Relaxed structures from a DFT study of these cases:
- Cu on Ga's site with added H near the interface of amorphous Al2O3 on amorphous InGaZnO4
- Cu on Ga's site near the interface of amorphous Al2O3 on amorphous InGaZnO4

They can include metastable forms and reference structures, such as a clean host or a free molecule. Learned potentials proposed many of the starting structures, and made any amorphous part.

A periodic cell (Al52CuGa19In20O158Zn20, charge -2), relaxed in r2SCAN:
270
Lattice="11 0 0 0 11 0 0 0 25.6374" pbc="T T T"
O 7.59 9.486 0.234
Ga 8.308 3.751 0.326
O 0.294 9.92 0.265
In 2.574 3.942 0.495
Zn 6.936 0.251 0.672
Zn 3.58 0.517 0.674
O 5.739 7.192 0.759
Ga 5.698 5.293 1.101
O 8.965 5.324 1.126
In 3.576 7.495 1.104
In 9.418 9.085 1.08
O 5.854 3.218 1.193
In 10.939 6.142 1.182
O 1.378 7.712 1.166
O 3.841 5.371 1.321
O 3.08 2.189 1.621
O 9.086 2.655 1.619
O 3.348 9.79 1.584
Zn 10.987 2.886 1.658
O 0.412 0.968 1.759
Zn 1.476 9.626 1.878
O 0.919 4.474 2.183
O 5.807 0.274 2.324
O 8.801 10.59 2.481
Ga 5.799 2.095 2.586
O 9.633 7.534 2.564
O 6.377 5.511 2.899
Zn 8.433 5.806 2.988
Ga 10.375 0.286 3.106
O 4.243 7.66 3.118
Ga 2.822 1.999 3.413
Zn 8.831 2.846 3.519
O 0.394 9.709 3.519
In 4.263 9.842 3.488
O 7.152 2.042 3.846
O 1.042 6.708 3.753
O 4.571 2.643 3.885
Zn 4.954 4.652 3.996
Ga 1.309 4.855 3.977
Ga 10.717 7.968 4.013
O 2.873 0.318 4.083
In 7.375 10.885 4.155
O 1.593 2.966 4.327
O 9.318 4.521 4.267
In 6.004 7.28 4.297
Zn 2.866 7.093 4.368
O 6.039 9.336 4.387
O 10.07 1.434 4.504
O 3.165 5.14 4.567
O 7.889 6.855 5.035
Zn 1.612 10.197 5.059
O 2.963 8.839 5.165
Ga 5.646 2.355 5.529
O 6.121 4.165 5.546
O 8.743 10.016 5.503
Zn 0.065 2.894 5.634
O 10.604 8.076 5.81
O 6.449 0.779 5.924
O 0.788 4.84 5.881
In 8.24 4.94 5.98
O 4.966 6.803 6.089
In 2.721 3.962 6.361
In 9.733 0.492 6.535
O 4.057 2.252 6.568
Zn 0.236 6.461 6.747
In 8.609 8.207 6.671
O 0.758 10.681 6.718
O 9.645 2.591 7.013
In 3.845 8.278 7.006
O 1.41 2.438 7.136
Zn 2.672 0.846 7.208
Zn 5.579 5.362 7.33
O 9.361 6.229 7.391
O 4.027 10.351 7.459
O 1.706 7.581 7.592
In 6.207 10.774 7.721
O 7.375 4.38 7.797
O 6.926 8.76 7.834
Ga 0.733 9.177 7.844
O 3.928 4.464 7.973
O 8.328 0.369 8.136
In 8.025 2.515 8.518
Ga 4.337 2.684 8.524
O 10.009 8.944 8.538
O 6.009 1.855 8.589
In 0.178 2.993 8.762
Zn 8.464 5.47 9.028
O 4.095 8.241 9.104
O 3.234 1.206 9.16
O 5.866 6.099 9.161
O 1.776 9.708 9.296
O 10.81 1.062 9.475
Ga 3.728 10.097 9.489
O 9.403 3.772 9.649
Zn 2.254 7.416 9.57
In 6.202 8.096 9.747
O 5.622 10.399 9.842
Zn 1.518 0.473 10.047
O 1.652 3.777 9.955
In 9.214 10.893 9.988
Ga 9.954 7.843 10.091
O 8.3 7.002 10.217
O 4.555 3.381 10.328
Ga 4.665 5.282 10.28
O 0.438 6.848 10.341
Zn 6.005 1.329 10.524
O 7.983 1.523 10.584
O 3.084 6.151 10.739
Ga 2.906 2.908 11.105
O 9.685 9.334 11.235
O 3.313 9.832 11.429
In 1.254 5.211 11.528
O 2.087 1.366 11.613
In 9.201 2.818 11.708
O 5.643 5.721 11.871
O 6.005 8.532 11.888
Zn 7.604 6.242 11.957
O 5.194 1.216 12.241
Zn 5.093 10.271 12.191
O 0.026 3.526 12.3
O 8.245 4.525 12.436
Cu 4.441 7.073 12.386
O 2.851 4.034 12.552
O 10.097 0.992 12.716
Ga 2.202 9.256 12.775
Ga 0.898 1.338 12.953
Ga 9.74 8.956 13.047
O 0.532 8.326 13.195
Zn 4.41 4.776 13.302
O 8.319 7.724 13.252
O 0.613 5.593 13.543
O 3.227 7.906 13.486
Ga 5.955 2.002 13.665
Ga 6.656 8.435 13.681
O 7.814 2.164 13.76
O 1.628 10.73 13.771
O 5.912 3.807 14.007
O 6.332 10.215 14.029
Al 0.116 3.978 14.079
Al 7.779 4.041 14.06
O 0.93 2.401 14.407
Al 0.7 7.041 14.445
O 9.572 9.963 14.567
In 9.382 1.109 14.771
O 9.471 3.786 14.851
O 7.483 5.579 15.028
O 4.126 5.76 15.202
Al 3.619 7.577 15.226
O 5.782 7.648 15.228
O 5.38 1.464 15.394
O 10.27 7.282 15.453
O 3.262 9.384 15.531
Al 1.891 10.49 15.491
O 1.984 6.823 15.594
Al 6.312 10.966 15.615
O 3.102 3.421 15.832
Al 5.82 5.769 15.782
Al 8.721 6.521 15.94
O 0.717 4.287 16.01
Al 2.477 5.103 16.03
Al 9.898 8.986 16.012
Al 1.457 2.523 16.125
O 7.928 0.371 16.216
O 2.249 0.947 16.354
Al 4.643 2.794 16.408
O 8.272 8.245 16.364
O 0.526 9.701 16.376
O 10.551 1.903 16.555
Al 9.838 3.618 16.676
O 5.744 4.176 16.748
O 5.671 9.816 16.771
Al 6.574 8.246 16.941
Al 4.013 9.41 17.13
O 8.086 2.907 17.231
O 8.996 5.227 17.152
O 4.026 7.658 17.241
O 6.673 6.413 17.37
Al 7.298 4.458 17.58
Al 7.95 1.244 17.757
O 2.534 5.306 17.81
O 4.314 1.997 17.94
O 2.845 10.228 18.037
O 1.584 2.632 18.066
Al 1.065 9.648 18.121
Al 2.678 1.079 18.216
Al 2.839 6.956 18.367
O 10.351 3.574 18.498
O 1.417 7.974 18.522
O 6.515 0.644 18.598
Al 10.896 1.836 18.641
O 10.255 9.157 18.608
Al 1.218 4.365 18.656
O 6.832 8.56 18.694
O 9.311 0.863 18.812
O 0.876 0.274 18.856
O 0.166 5.785 18.943
Al 7.253 6.856 19.15
Al 9.49 5.1 19.221
O 7.52 4.809 19.313
O 8.996 6.887 19.337
Al 10.752 7.491 19.28
Al 5.149 1.613 19.491
Al 6.374 10.092 19.622
Al 9.448 10.319 19.685
O 4.715 9.371 19.882
O 3.387 1.01 19.966
O 3.502 6.781 19.984
O 5.997 6.457 20.349
O 1.946 4.268 20.351
O 0.46 1.972 20.463
O 6.016 2.908 20.46
O 7.934 10.081 20.505
Al 0.955 0.244 20.744
Al 6.197 4.708 20.794
O 5.68 0.464 20.87
Al 4.918 7.845 20.859
O 2.074 9.809 20.879
Al 3.781 10.517 20.914
O 9.783 4.752 20.955
O 0.141 7.539 21.017
Al 2.977 5.531 21.088
O 10.404 10.446 21.122
Al 1.335 3.039 21.487
O 4.41 4.65 21.684
Al 6.621 1.729 21.822
Al 0.057 5.835 21.814
Al 1.698 8.207 21.809
O 6.226 8.593 21.896
O 3.58 8.194 22.09
O 1.809 6.28 22.177
Al 7.584 9.602 22.174
O 8.291 2.377 22.259
O 7.217 4.907 22.325
Al 8.902 4.23 22.413
O 2.719 2.491 22.525
O 1.013 0.504 22.556
O 0.432 3.983 22.646
O 3.915 10.952 22.742
Al 4.168 3.417 22.933
Al 10.615 10.262 22.901
O 7.028 0.13 23.048
O 9.084 9.099 23.024
O 5.648 2.467 23.136
O 9.794 5.975 23.101
Al 2.506 0.867 23.303
O 0.785 8.889 23.307
Al 6.6 5.782 23.75
Al 4.167 7.918 23.697
Al 5.38 10.807 23.75
O 5.033 6.437 23.767
Al 9.276 7.486 23.794
Al 8.696 1.713 23.875
O 10.012 0.547 24.212
O 9.325 3.557 24.227
Al 0.112 3.932 24.342
O 7.605 7.16 24.286
O 5.303 9.155 24.411
O 4.072 3.492 24.701
O 2.82 8.022 24.807
O 2.171 0.534 24.964
Al 5.727 2.663 25.03
Al 1.052 8.4 25.041
O 6.708 4.601 25.12
O 5.207 0.836 25.212
O 7.515 1.963 25.195
O 0.993 5.154 25.227
O 10.278 7.672 25.254
Al 6.551 8.219 25.26
O 0.606 2.58 25.362
Al 0.468 0.747 25.518

A periodic cell (Al52CuGa19In20O158Zn20, charge +4), relaxed in r2SCAN:
270
Lattice="11 0 0 0 11 0 0 0 25.6374" pbc="T T T"
Ga 8.321 3.706 0.189
O 7.581 9.448 0.23
O 0.27 9.871 0.248
In 2.59 3.915 0.511
Zn 6.886 0.175 0.723
Zn 3.527 0.484 0.656
O 5.684 7.162 0.669
Ga 5.695 5.262 1.077
O 8.97 5.252 1.116
In 10.955 6.089 1.147
In 3.553 7.467 1.124
In 9.409 9.047 1.072
O 5.82 3.185 1.191
O 1.375 7.674 1.157
O 3.846 5.339 1.374
O 3.05 2.14 1.642
O 9.091 2.744 1.622
Zn 0.016 2.839 1.611
O 3.338 9.773 1.614
O 0.362 0.921 1.734
Zn 1.46 9.607 1.848
O 0.921 4.425 2.195
O 5.804 0.237 2.385
O 9.634 7.474 2.534
O 8.783 10.562 2.49
Ga 5.791 2.068 2.581
O 6.384 5.532 2.868
Zn 8.425 5.768 2.963
Ga 10.368 0.242 3.11
O 4.251 7.662 3.149
Ga 2.835 1.933 3.434
Zn 8.845 2.812 3.526
O 0.397 9.672 3.515
In 4.265 9.838 3.513
O 7.147 2.038 3.85
O 1.062 6.668 3.78
O 4.578 2.616 3.908
Zn 4.948 4.634 3.892
Ga 1.335 4.82 3.976
Ga 10.723 7.925 3.963
O 2.885 0.286 4.202
O 9.361 4.5 4.237
In 7.373 10.865 4.166
In 6.007 7.284 4.314
O 1.668 2.949 4.395
Zn 2.872 7.075 4.385
O 10.1 1.413 4.511
O 6.017 9.342 4.482
O 3.203 5.132 4.589
O 7.886 6.817 5.039
Zn 1.577 10.1 5.077
O 2.934 8.762 5.274
Ga 5.732 2.356 5.493
O 6.154 4.186 5.479
O 8.749 10.008 5.519
Zn 0.121 2.843 5.643
O 10.594 8.048 5.767
O 0.83 4.801 5.927
O 6.604 0.849 6.003
In 8.336 4.913 5.963
O 5.009 6.829 6.17
In 2.787 3.884 6.313
In 9.783 0.459 6.526
O 4.162 2.242 6.635
Zn 0.187 6.443 6.623
In 8.615 8.181 6.607
O 0.824 10.627 6.791
O 9.71 2.588 7.04
Zn 5.724 5.322 7.142
In 3.821 8.214 7.099
Zn 2.712 0.794 7.154
O 1.493 2.428 7.218
O 9.346 6.235 7.427
O 4.176 10.271 7.455
O 7.387 4.33 7.737
O 1.694 7.465 7.68
In 6.372 10.754 7.729
O 7.018 8.745 7.852
O 4.059 4.494 7.952
Ga 0.864 9.167 8.019
O 8.474 0.373 8.2
In 8.04 2.488 8.559
Ga 4.445 2.578 8.557
In 0.127 3.109 8.705
O 10.136 9.022 8.671
O 6.078 1.769 8.762
Zn 8.337 5.527 9.054
Zn 1.658 6.153 9.13
O 3.344 1.139 9.151
O 6.079 6.094 9.184
O 4.188 8.308 9.333
O 1.954 9.882 9.312
Ga 3.875 10.228 9.376
O 9.336 3.839 9.647
Ga 4.588 5.224 9.671
O 10.874 1.337 9.788
O 1.547 4.204 9.826
In 6.36 8.124 9.768
O 5.759 10.304 9.897
Zn 1.596 0.63 10.005
In 9.379 10.951 10.06
Ga 9.959 7.952 10.191
O 4.424 3.489 10.293
O 3.204 6.208 10.334
O 8.304 7.119 10.288
O 0.308 6.772 10.42
Zn 6.158 1.056 10.748
O 8.053 1.495 10.653
Cu 3.419 7.874 10.968
Ga 2.751 3.297 11.087
O 9.821 9.416 11.366
O 2.182 1.605 11.633
In 9.268 2.867 11.675
O 3.256 9.622 11.653
In 1.067 5.561 11.915
O 5.712 7.918 12.038
Zn 7.933 6.414 12.152
O 5.072 1.498 12.266
O 5.836 6.45 12.3
O 0.051 3.678 12.351
O 8.353 4.625 12.408
O 2.759 4.429 12.505
O 2.74 7.264 12.549
Zn 3.628 0.35 12.571
O 10.109 1.068 12.771
Ga 0.894 1.391 12.98
Zn 4.128 5.629 13.013
O 8.248 7.996 13.247
Ga 2.207 9.007 13.165
Ga 9.728 9.155 13.215
O 0.454 8.403 13.546
Ga 5.878 2.3 13.675
O 7.726 2.303 13.66
Ga 6.54 8.555 13.748
O 1.936 10.906 13.695
O 0.263 5.732 13.815
O 5.941 4.173 13.924
Al 7.88 4.132 14.028
O 6.264 10.291 14.017
Al 0.061 4.017 14.199
O 0.989 2.5 14.377
O 9.572 10.111 14.748
In 9.248 1.208 14.803
Al 0.53 7.119 14.813
O 3.159 9.094 14.848
O 9.44 3.649 14.903
O 7.63 5.649 15.018
O 4.06 5.804 15.047
O 5.713 7.587 15.206
O 5.315 1.587 15.314
Al 5.827 5.475 15.267
Al 3.755 7.549 15.523
Al 2.13 10.443 15.546
Al 6.186 0.017 15.593
O 2.024 6.846 15.657
O 3.094 3.469 15.818
O 10.209 7.35 15.896
O 0.701 4.305 16.034
Al 2.44 5.098 16.013
Al 1.459 2.541 16.104
O 7.777 0.492 16.209
O 2.337 1.016 16.249
Al 8.578 6.624 16.223
O 8.154 8.425 16.326
Al 9.854 9.114 16.254
O 0.647 9.69 16.252
Al 4.611 2.847 16.408
O 10.578 1.911 16.563
O 5.739 4.243 16.634
Al 9.786 3.581 16.744
O 5.53 9.798 16.721
Al 6.517 8.246 16.889
O 9.019 5.185 17.232
O 8.037 2.928 17.314
O 4.005 7.705 17.34
O 6.899 6.465 17.371
Al 7.251 4.521 17.565
O 2.85 10.182 17.611
Al 7.875 1.248 17.795
O 2.515 5.279 17.799
O 4.352 2.013 17.912
Al 4.312 9.364 17.911
O 1.61 2.606 18.034
Al 1.103 9.639 17.965
Al 2.708 1.087 18.104
O 10.182 9.167 18.331
Al 2.756 6.908 18.367
O 10.388 3.552 18.524
O 1.399 8.007 18.523
Al 10.924 1.796 18.581
Al 1.203 4.316 18.639
O 6.488 0.561 18.67
O 9.331 0.851 18.733
O 6.688 8.562 18.699
O 0.943 0.213 18.773
O 0.168 5.778 18.957
Al 9.456 5.078 19.201
Al 7.238 6.87 19.158
Al 10.734 7.496 19.186
O 7.474 4.836 19.324
O 8.998 6.923 19.331
Al 5.146 1.575 19.458
Al 9.496 10.316 19.574
O 4.574 9.403 19.691
O 3.407 0.922 19.847
Al 6.41 10.026 19.815
O 3.482 6.765 19.959
O 1.922 4.241 20.331
O 0.484 1.904 20.404
O 5.993 2.887 20.423
O 5.984 6.466 20.376
O 8.042 10.16 20.494
Al 1.003 0.19 20.674
Al 6.193 4.697 20.777
Al 4.864 7.811 20.782
O 5.631 0.428 20.927
O 9.74 4.722 20.938
O 0.175 7.512 20.933
O 2.137 9.788 20.852
O 10.505 10.28 20.989
Al 3.798 10.551 20.956
Al 2.979 5.479 21.055
Al 1.312 2.99 21.459
O 6.204 8.85 21.499
O 4.397 4.606 21.672
Al 6.584 1.783 21.763
Al 0.051 5.773 21.787
Al 1.727 8.211 21.779
O 1.803 6.298 22.102
O 3.624 8.203 22.053
Al 7.644 9.608 22.127
O 8.258 2.309 22.263
O 7.202 4.844 22.306
Al 8.878 4.141 22.422
O 0.993 0.46 22.497
O 2.697 2.448 22.494
O 0.434 3.98 22.604
Al 10.637 10.205 22.82
O 3.891 10.945 22.763
Al 4.143 3.369 22.928
O 9.811 6.013 23.023
O 9.1 9.051 22.952
O 7.116 0.097 23.107
O 5.612 2.38 23.134
Al 2.458 0.84 23.3
O 0.795 8.842 23.265
Al 6.602 5.734 23.724
O 5.048 6.436 23.662
Al 4.154 7.904 23.685
Al 5.379 10.83 23.741
Al 8.469 1.342 23.776
Al 9.281 7.466 23.769
O 9.962 0.43 24.138
O 9.314 3.691 24.194
O 7.595 7.142 24.221
Al 0.099 3.892 24.311
O 5.373 9.126 24.263
O 4.059 3.454 24.696
O 2.827 8.014 24.801
O 2.122 0.489 24.952
Al 5.707 2.624 25.044
Al 1.046 8.366 25.021
O 6.678 4.574 25.108
O 5.205 0.788 25.243
O 7.519 1.925 25.185
O 1.018 5.086 25.217
O 10.272 7.627 25.237
Al 6.554 8.196 25.213
O 0.528 2.513 25.318
Al 0.404 0.693 25.474

A periodic cell (Al52CuGa19In20O158Zn20, charge -1, net moment 1 μB), relaxed in r2SCAN:
270
Lattice="11 0 0 0 11 0 0 0 25.6374" pbc="T T T"
Ga 8.305 3.732 0.334
O 7.604 9.488 0.265
O 0.295 9.92 0.279
In 2.584 3.94 0.514
Zn 6.901 0.246 0.635
Zn 3.6 0.506 0.671
O 5.744 7.19 0.756
Ga 5.712 5.295 1.111
O 8.985 5.304 1.117
In 3.587 7.494 1.112
In 9.428 9.08 1.119
O 5.883 3.217 1.204
In 10.955 6.129 1.168
O 1.389 7.704 1.168
O 3.855 5.369 1.35
O 3.107 2.181 1.621
O 9.079 2.635 1.635
O 3.368 9.772 1.58
Zn 10.979 2.877 1.667
O 0.429 0.961 1.784
Zn 1.5 9.623 1.869
O 0.932 4.457 2.188
O 5.762 0.272 2.263
Ga 5.82 2.07 2.581
O 9.678 7.5 2.578
O 8.857 10.533 2.591
O 6.411 5.518 2.91
Zn 8.469 5.766 2.977
O 4.311 7.675 3.127
Ga 10.432 0.275 3.162
Ga 2.867 1.977 3.411
In 4.358 9.857 3.45
Zn 8.851 2.792 3.542
O 0.454 9.685 3.533
O 1.125 6.686 3.758
O 7.158 1.987 3.864
O 4.612 2.634 3.897
Zn 5 4.644 3.998
Ga 1.36 4.831 3.975
Ga 10.793 7.932 4.003
O 2.955 0.303 4.1
O 1.645 2.942 4.335
O 9.321 4.486 4.267
In 6.069 7.296 4.304
In 7.509 10.882 4.291
Zn 2.939 7.085 4.376
O 6.128 9.362 4.39
O 10.085 1.409 4.558
O 3.214 5.123 4.591
Zn 1.69 10.155 5.033
O 7.938 6.854 5.071
O 3.048 8.819 5.198
Ga 5.701 2.326 5.522
Zn 0.095 2.828 5.623
O 6.158 4.143 5.562
O 8.833 10.05 5.694
O 10.688 8.037 5.803
O 0.813 4.789 5.873
O 6.568 0.812 6.027
In 8.273 4.924 5.983
O 5.031 6.771 6.093
In 2.76 3.931 6.353
O 4.1 2.227 6.572
Zn 0.288 6.411 6.733
In 8.695 8.174 6.697
O 0.898 10.641 6.73
In 9.855 0.445 6.814
In 3.927 8.243 7.021
O 1.462 2.422 7.148
O 9.683 2.569 7.071
Zn 2.724 0.783 7.172
Zn 5.615 5.309 7.304
O 9.416 6.171 7.397
O 4.14 10.305 7.504
O 1.795 7.492 7.592
O 7.405 4.358 7.814
O 6.955 8.717 7.816
Ga 0.81 9.088 7.787
In 6.314 10.746 7.786
O 3.956 4.429 8.026
O 8.373 0.342 8.365
O 10.089 8.825 8.433
In 8.024 2.501 8.537
Ga 4.337 2.619 8.518
O 6.004 1.813 8.637
In 0.205 3.008 8.736
Zn 8.5 5.462 9.025
O 3.26 1.134 9.138
O 4.134 8.189 9.145
O 5.881 6.06 9.156
O 10.866 0.992 9.261
O 1.815 9.626 9.287
Ga 3.777 10.059 9.487
Zn 2.241 7.439 9.591
O 9.452 3.79 9.675
In 6.253 8.065 9.697
O 5.683 10.311 9.943
Zn 1.548 0.435 9.963
O 1.625 3.836 9.988
Ga 9.954 7.864 10.032
Ga 4.64 5.208 10.183
O 8.282 7.015 10.205
In 9.308 0.14 10.334
O 4.511 3.331 10.357
O 0.436 6.855 10.358
Zn 5.965 1.339 10.553
O 7.899 1.699 10.638
O 3.115 6.172 10.818
Ga 2.855 2.938 11.133
O 9.658 9.308 11.198
O 3.319 9.816 11.42
O 2.061 1.367 11.552
In 1.186 5.231 11.559
In 9.161 2.955 11.706
O 5.554 5.705 11.845
Zn 7.549 6.304 11.962
Cu 4.35 7.177 12.015
O 5.875 8.381 12.053
Zn 5.093 10.239 12.197
O 10.055 0.897 12.323
O 5.204 1.174 12.28
O 0.051 3.425 12.362
O 8.27 4.636 12.491
O 2.789 4.057 12.598
Ga 0.79 1.362 12.818
Ga 2.182 9.273 12.769
Ga 9.749 8.973 13.011
O 8.315 7.769 13.238
O 0.52 8.323 13.194
Zn 4.434 4.706 13.271
O 3.253 7.902 13.376
O 0.4 5.6 13.493
Ga 6.04 1.947 13.667
O 7.911 2.171 13.739
O 1.566 10.756 13.702
Ga 6.694 8.468 13.778
O 5.954 3.761 13.954
O 6.395 10.256 14.04
Al 0.045 3.963 14.128
Al 7.772 4.082 14.084
O 0.568 2.172 14.446
Al 0.616 7.021 14.429
O 9.579 10.022 14.518
In 9.443 1.14 14.811
O 9.412 3.821 14.926
O 7.44 5.625 15.019
O 4.131 5.744 15.092
Al 3.592 7.569 15.133
O 5.727 7.663 15.209
O 5.434 1.476 15.401
Al 1.832 10.509 15.429
O 1.975 6.779 15.471
O 10.229 7.31 15.48
O 3.195 9.376 15.451
Al 6.345 10.976 15.648
O 3.093 3.375 15.752
O 0.774 4.259 15.846
Al 5.786 5.801 15.782
Al 2.486 5.072 15.953
Al 8.676 6.542 15.963
Al 9.849 9.031 15.993
Al 1.398 2.505 16.113
O 7.965 0.373 16.245
O 2.21 0.948 16.317
O 8.206 8.286 16.314
O 0.478 9.741 16.346
Al 4.63 2.786 16.387
O 10.492 1.933 16.65
Al 9.699 3.591 16.748
O 5.699 4.204 16.725
O 5.627 9.817 16.741
Al 6.527 8.26 16.961
Al 3.958 9.407 17.05
O 8.936 5.237 17.166
O 3.981 7.652 17.169
O 8.007 2.917 17.281
O 6.638 6.434 17.367
Al 7.227 4.486 17.614
O 2.499 5.309 17.736
Al 7.93 1.241 17.796
O 4.292 2.003 17.92
O 1.564 2.658 18.034
O 2.824 10.233 17.988
Al 1.04 9.669 18.091
Al 2.655 1.082 18.199
Al 2.811 6.956 18.327
O 10.322 3.602 18.51
O 1.394 7.987 18.465
O 6.481 0.631 18.584
O 10.236 9.18 18.591
Al 10.874 1.854 18.652
Al 1.213 4.381 18.657
O 6.807 8.573 18.696
O 0.87 0.293 18.839
O 9.289 0.884 18.853
O 0.155 5.802 18.918
Al 9.475 5.13 19.234
Al 7.236 6.876 19.175
O 7.49 4.848 19.329
O 8.983 6.913 19.324
Al 10.746 7.511 19.263
Al 5.126 1.621 19.484
Al 6.348 10.099 19.645
Al 9.436 10.326 19.695
O 3.369 1.014 19.945
O 3.474 6.784 19.945
O 4.689 9.381 19.881
O 1.941 4.277 20.337
O 6.002 2.923 20.443
O 5.97 6.476 20.36
O 0.461 1.986 20.454
O 7.92 10.084 20.504
Al 0.949 0.253 20.74
Al 6.17 4.724 20.814
O 5.666 0.482 20.865
Al 4.896 7.862 20.858
O 2.061 9.812 20.867
Al 3.76 10.528 20.908
O 9.773 4.777 20.957
O 0.138 7.55 20.998
Al 2.965 5.548 21.077
O 10.4 10.454 21.122
Al 1.333 3.05 21.487
O 4.394 4.664 21.678
Al 6.614 1.746 21.818
Al 0.046 5.851 21.821
Al 1.686 8.215 21.808
O 6.207 8.623 21.883
O 3.566 8.184 22.088
O 1.796 6.287 22.169
Al 7.58 9.611 22.177
O 8.287 2.388 22.253
O 7.211 4.919 22.328
Al 8.897 4.24 22.419
O 1.013 0.515 22.549
O 2.716 2.504 22.527
O 0.421 3.987 22.643
O 3.902 10.954 22.73
Al 4.16 3.438 22.941
Al 10.612 10.271 22.905
O 7.022 0.141 23.038
O 9.08 9.106 23.025
O 5.646 2.495 23.127
O 9.79 5.989 23.107
Al 2.502 0.876 23.308
O 0.78 8.895 23.308
Al 4.166 7.918 23.697
Al 5.372 10.806 23.728
Al 6.6 5.789 23.76
O 5.029 6.437 23.758
Al 9.275 7.499 23.807
Al 8.7 1.719 23.868
O 10.013 0.549 24.211
O 9.326 3.557 24.227
Al 0.116 3.92 24.344
O 7.602 7.172 24.29
O 5.311 9.159 24.409
O 4.074 3.503 24.71
O 2.822 8.027 24.809
O 2.172 0.533 24.968
Al 5.73 2.676 25.025
Al 1.054 8.403 25.044
O 6.71 4.604 25.125
O 5.202 0.846 25.18
O 7.515 1.965 25.188
O 1.009 5.141 25.224
O 10.279 7.677 25.265
Al 6.558 8.23 25.271
O 0.597 2.572 25.375
Al 0.471 0.743 25.533
